Computed properties of HfTi2Se (Cmcm)

The starting structure is a guess, made by putting other elements into another crystal's structure, and relaxing or resizing it with learned potentials.

How was it computed?
We optimised the atoms and lattice with plane-wave r2SCAN in our DFT code, keeping the symmetry. We then ran the hybrid HSE06 (our DFT code) on the result. For comparison we relaxed it with PBEsol (our DFT code).

Computing times, on virtual CPUs of a shared AMD EPYC server
Method | k-points | One run
r2SCAN (our DFT code) | 12×12×5 | 1.7 min on 1 CPU
r2SCAN (VASP) | 12×12×5 | not given
PBEsol (our DFT code) | 12×12×5 | 64 s on 1 CPU
r2SCAN+SOC (our DFT code) | 12×12×5 | 2 min on 4 CPUs
MS-PBEl (VASP) | 12×12×5 | not given
HSE06 (our DFT code) | 11×11×5 | 47 s on 16 CPUs
HISS (our DFT code) | 11×11×5 | 47 s on 16 CPUs
One run is the wall time to compute the 8-atom cell from scratch, at fixed geometry with those k-points, plus any analysis of its bands, orbitals and charges, which differs between methods.

HSE06 tends to make a metal's bands too wide and its moments too large, so a GGA is often nearer to measurement. The density of states is a broadened average over interpolated bands, and can be 20% or more from the value at the Fermi level itself.

Where are the atoms?
data_HfTi2Se
_symmetry_space_group_name_H-M 'Cmcm'
_symmetry_Int_Tables_number 63
_cell_length_a 3.524
_cell_length_b 9.823
_cell_length_c 8.034
_cell_angle_alpha 90
_cell_angle_beta 90
_cell_angle_gamma 90
loop_
_atom_site_label
_atom_site_fract_x
_atom_site_fract_y
_atom_site_fract_z
Ti1 0 0.6394 0.0422
Se1 0 0.2321 0.25
Hf1 0 0.0512 0.75

What does the calculation predict?
Property | Method and value
Formation energy (eV/atom) | r2SCAN gives −0.738, PBEsol gives −0.736
Volume per atom (Å³) | r2SCAN gives 17.38, PBEsol gives 16.90
Bulk modulus (GPa) | PBEsol gives 142
Density of states at E_F (states/eV per atom) | r2SCAN gives 0.63, HSE06 gives 0.38, PBEsol gives 0.71
Shear modulus (GPa) | PBEsol gives 74
Debye temperature from elasticity (K) | PBEsol gives 377

It has no band gap in r2SCAN, and the states at the Fermi level are mainly Ti d. It has none in HSE06 or HISS either. The machine-learned potential MACE-MPA-0 disagrees on the shear modulus, giving 55 GPa.

What is known of its stability?
At 0 K, PBEsol finds no imaginary vibration at the zone centre.